Trigonal Pb3Ag2Zn2P4 from first principles

Pb3Ag2Zn2P4 was built from Ca3Ag2Zn2P4 (P-3m1; itself a constructed crystal) by replacing Ca by Pb.

How was it computed?
r2SCAN: meta-GGA DFT (VASP), gave the structure
PBEsol: plane-wave DFT (VASP), relaxed for itself
PET-OMat-S: machine-learned potential, relaxed for itself

Computing times, on virtual CPUs of a shared Intel Xeon server
Method | k-points | One run
r2SCAN (VASP) | 8×8×2 | not given
r2SCAN (GPAW) | 8×8×2 | 12 min on 8 CPUs
PBEsol (VASP) | 8×8×2 | not given
v2-sregTM (VASP) | 8×8×2 | not given
TPSS (VASP) | 8×8×2 | not given
HSE06 (VASP) | 8×8×2 | not given
HSEsol (VASP) | 8×8×2 | not given
PET-OMat-S | n/a | under 1 s on 1 CPU
One run is the wall time to compute the 11-atom cell from scratch, at fixed geometry with those k-points, plus any analysis of its bands, orbitals and charges, which differs between methods. HSE06 (VASP) takes its exact exchange from every second k-point along each axis. HSEsol (VASP) takes its exact exchange from every second k-point along each axis.

The formation energy's elemental references include orthorhombic P. The density of states is a broadened average over interpolated bands, and can be 20% or more from the value at the Fermi level itself.

Where are the atoms?
The crystal is trigonal (P-3m1). Its primitive cell in POSCAR format:
Pb3Ag2Zn2P4
1.0
4.2303 0 0
-2.1152 3.6636 0
0 0 15.4808
P Pb Zn Ag
4 3 2 2
Direct
0.3333 0.6667 0.3992
0.6667 0.3333 0.6008
0.3333 0.6667 0.8578
0.6667 0.3333 0.1422
0 0 0
0 0 0.2751
0 0 0.7249
0.3333 0.6667 0.5592
0.6667 0.3333 0.4408
0.3333 0.6667 0.133
0.6667 0.3333 0.867

What does the calculation predict?
Property | r2SCAN | PBEsol | PET-OMat-S
Formation energy (eV/atom) | −0.021 | 0.008 | 0.005
Volume per atom (Å³) | 21.81 | 21.13 | 22.32
Bulk modulus (GPa) | n/a | n/a | 59
Density of states within 0.4 eV of E_F (states/eV per atom) | 0.15 | 0.18 | n/a

It has no band gap in r2SCAN. It has none in HSE06 or HSEsol either.

What is known of its stability?
At 0 K, PET-OMat-S finds it unstable, with imaginary vibration in a supercell of 44 atoms (down to 26i cm⁻¹).